Relaxed structures: I-4 Ni3P(110) on Fm-3m BaS(100)

3 cells of Ni3P(110) on 4 of BaS(100), with [1-1-3] along [011]; the film is strained by +2.1% and −1.4% in the plane and +0.0% along its normal. The learned potential PET-MAD placed the film on the substrate, for up to three pairs of terminations. DFT then relaxed up to 6 Å on each side of the interface, with the rest of the substrate held and the rest of the film rigid, and the same atoms of each slab alone.

The interface (24 Ba, 72 Ni, 24 P and 24 S atoms), relaxed in r2SCAN+rVV10:
144
Lattice="9.034 0 0 0 9.034 0 0 0 43.2" pbc="T T F"
S 0.002 0.002 6.976
S 4.519 0.002 6.976
Ba 2.262 2.259 6.97
Ba 6.779 2.259 6.97
S 0.002 4.519 6.976
S 4.519 4.519 6.976
Ba 2.262 6.776 6.97
Ba 6.779 6.776 6.97
Ba 0.004 0.004 10.11
Ba 4.521 0.004 10.11
S 2.26 2.264 10.101
S 6.777 2.264 10.101
Ba 0.004 4.521 10.11
Ba 4.521 4.521 10.11
S 2.26 6.781 10.101
S 6.777 6.781 10.101
S 0 0 13.318
S 4.517 0 13.318
Ba 2.259 2.259 13.318
Ba 6.775 2.259 13.318
S 0 4.517 13.318
S 4.517 4.517 13.318
Ba 2.259 6.775 13.318
Ba 6.775 6.775 13.318
Ba 0 0 16.512
Ba 4.517 0 16.512
S 2.259 2.259 16.512
S 6.775 2.259 16.512
Ba 0 4.517 16.512
Ba 4.517 4.517 16.512
S 2.259 6.775 16.512
S 6.775 6.775 16.512
S 9.032 0.006 19.594
S 4.551 -0.001 19.695
Ba 2.279 2.248 19.704
Ba 6.776 2.26 19.741
S 0.013 4.505 19.745
S 4.534 4.512 19.708
Ba 2.279 6.783 19.708
Ba 6.792 6.767 19.712
Ba 0.01 9.032 22.669
S 2.353 6.873 22.846
S 2.201 2.135 22.854
Ba 4.522 4.544 22.868
S 6.929 6.816 22.913
Ba 4.567 9.025 22.924
Ba 0.059 4.5 22.971
S 6.725 2.22 23.088
Ni 2.623 7.654 25.052
Ni 1.79 1.364 25.15
Ni 5.846 1.831 25.246
Ni 7.659 7.242 25.227
Ni 8.197 0.909 25.713
P 3.753 2.259 25.719
Ni 4.712 4.24 25.696
Ni 8.819 4.814 25.749
P 0.648 8.312 25.655
Ni 2.2 3.914 25.8
Ni 5.145 6.853 25.79
P 6.709 5.257 25.867
P 3.222 5.823 26.078
P 6.278 8.808 26.071
P 0.333 2.748 26.158
Ni 4.143 0.204 26.408
Ni 7.214 3.227 26.617
Ni 1.185 6.379 26.653
Ni 2.356 2.13 27.478
Ni 8.359 8.196 27.456
Ni 1.784 8.808 27.472
Ni 4.843 2.743 27.642
Ni 5.364 5.275 27.673
Ni 7.819 5.869 27.702
Ni 6.519 1.074 27.872
Ni 3.469 7.127 27.887
Ni 0.521 4.112 27.997
Ni 5.901 7.725 28.024
Ni 8.918 1.668 28.052
Ni 2.944 4.681 28.061
Ni 3.961 0.511 28.864
Ni 6.973 3.538 28.97
Ni 0.945 6.571 28.987
P 0.445 8.737 29.228
P 3.431 2.679 29.267
P 6.486 5.7 29.365
P 5.899 0.039 29.775
P 8.922 3.042 29.817
P 2.907 6.068 29.789
Ni 1.642 1.49 29.86
Ni 4.643 4.465 29.908
Ni 7.67 7.535 29.855
Ni 7.826 1.098 30.217
Ni 5.409 2.125 30.219
Ni 1.827 4.119 30.225
Ni 4.827 7.124 30.209
Ni 2.416 8.185 30.208
Ni 8.452 5.161 30.255
Ni 3.293 2.634 31.531
Ni 6.304 5.646 31.531
Ni 0.282 8.657 31.531
Ni 4.365 0.214 31.587
Ni 7.376 3.226 31.587
Ni 1.353 6.237 31.587
Ni 0.688 2.435 31.894
Ni 3.699 5.446 31.894
Ni 6.711 8.457 31.894
P 2.243 0.693 31.973
P 5.254 3.704 31.973
P 8.265 6.716 31.973
P 7.928 1.247 32.48
P 1.905 4.258 32.48
P 4.917 7.27 32.48
Ni 5.753 1.756 32.825
Ni 8.765 4.768 32.825
Ni 2.742 7.779 32.825
Ni 0.861 0.695 33.729
Ni 3.873 3.707 33.729
Ni 6.884 6.718 33.729
Ni 3.264 1.29 33.864
Ni 6.275 4.301 33.864
Ni 0.253 7.313 33.864
Ni 7.987 2.595 34.147
Ni 1.964 5.606 34.147
Ni 4.976 8.618 34.147
Ni 7.398 0.145 34.192
Ni 1.375 3.156 34.192
Ni 4.387 6.168 34.192
Ni 5.484 1.922 35.196
Ni 8.495 4.934 35.196
Ni 2.472 7.945 35.196
P 1.948 0.993 35.71
P 4.96 4.004 35.71
P 7.971 7.015 35.71
Ni 3.044 2.915 35.999
Ni 6.056 5.927 35.999
Ni 0.033 8.938 35.999
P 7.457 1.423 36.081
P 1.434 4.435 36.081
P 4.445 7.446 36.081
Ni 3.983 0.504 36.24
Ni 6.995 3.515 36.24
Ni 0.972 6.526 36.24
Ni 0.395 2.449 36.252
Ni 3.406 5.46 36.252
Ni 6.418 8.471 36.252

The strained slab of I-4 Ni3P(110) alone (72 Ni and 24 P atoms), relaxed in r2SCAN+rVV10:
96
Lattice="9.034 0 0 0 9.034 0 0 0 24" pbc="T T F"
Ni 1.645 1.221 6.637
Ni 5.733 1.794 6.636
Ni 4.656 4.232 6.637
Ni 8.744 4.805 6.637
Ni 7.668 7.243 6.637
Ni 2.721 7.816 6.636
P 3.638 2.246 6.774
P 6.649 5.257 6.774
P 0.626 8.269 6.774
Ni 8.141 0.831 6.893
Ni 2.118 3.842 6.893
Ni 5.129 6.853 6.893
P 0.177 2.764 7.138
P 3.189 5.775 7.138
P 6.2 8.786 7.138
Ni 4.13 0.278 7.676
Ni 7.141 3.29 7.676
Ni 1.118 6.301 7.676
Ni 2.374 2.187 8.691
Ni 4.801 2.791 8.728
Ni 5.385 5.198 8.691
Ni 7.812 5.803 8.728
Ni 8.396 8.21 8.691
Ni 1.79 8.814 8.728
Ni 6.51 1.076 8.999
Ni 0.487 4.087 8.999
Ni 3.499 7.098 8.999
Ni 8.946 1.671 9.124
Ni 2.924 4.682 9.124
Ni 5.935 7.693 9.124
Ni 3.973 0.511 10.054
Ni 6.984 3.522 10.054
Ni 0.962 6.534 10.054
P 3.471 2.676 10.413
P 6.482 5.687 10.413
P 0.46 8.698 10.413
P 5.93 0.029 10.879
P 8.941 3.04 10.879
P 2.919 6.051 10.879
Ni 1.64 1.471 10.99
Ni 4.651 4.483 10.99
Ni 7.662 7.494 10.99
Ni 7.85 1.098 11.312
Ni 5.438 2.134 11.34
Ni 1.827 4.109 11.312
Ni 8.449 5.145 11.34
Ni 4.839 7.121 11.312
Ni 2.427 8.156 11.34
Ni 3.3 2.63 12.634
Ni 6.311 5.641 12.634
Ni 0.289 8.653 12.634
Ni 4.372 0.21 12.691
Ni 7.383 3.221 12.691
Ni 1.36 6.233 12.691
Ni 0.695 2.43 12.998
Ni 3.707 5.442 12.998
Ni 6.718 8.453 12.998
P 2.25 0.688 13.077
P 5.261 3.7 13.077
P 8.272 6.711 13.077
P 7.936 1.242 13.584
P 1.913 4.254 13.584
P 4.924 7.265 13.584
Ni 5.761 1.752 13.928
Ni 8.772 4.763 13.928
Ni 2.749 7.775 13.928
Ni 0.869 0.691 14.833
Ni 3.88 3.702 14.833
Ni 6.891 6.714 14.833
Ni 3.271 1.286 14.967
Ni 6.283 4.297 14.967
Ni 0.26 7.308 14.967
Ni 7.405 0.141 15.295
Ni 7.994 2.591 15.25
Ni 1.383 3.152 15.295
Ni 1.972 5.602 15.25
Ni 4.394 6.163 15.295
Ni 4.983 8.613 15.25
Ni 5.491 1.918 16.299
Ni 8.502 4.929 16.299
Ni 2.48 7.941 16.299
P 1.956 0.988 16.814
P 4.967 4 16.814
P 7.978 7.011 16.814
Ni 3.052 2.911 17.103
Ni 6.063 5.922 17.103
Ni 0.04 8.934 17.103
P 7.464 1.419 17.184
P 1.441 4.43 17.184
P 4.453 7.442 17.184
Ni 3.991 0.499 17.344
Ni 7.002 3.511 17.344
Ni 0.979 6.522 17.344
Ni 0.402 2.444 17.356
Ni 3.413 5.455 17.356
Ni 6.425 8.467 17.356
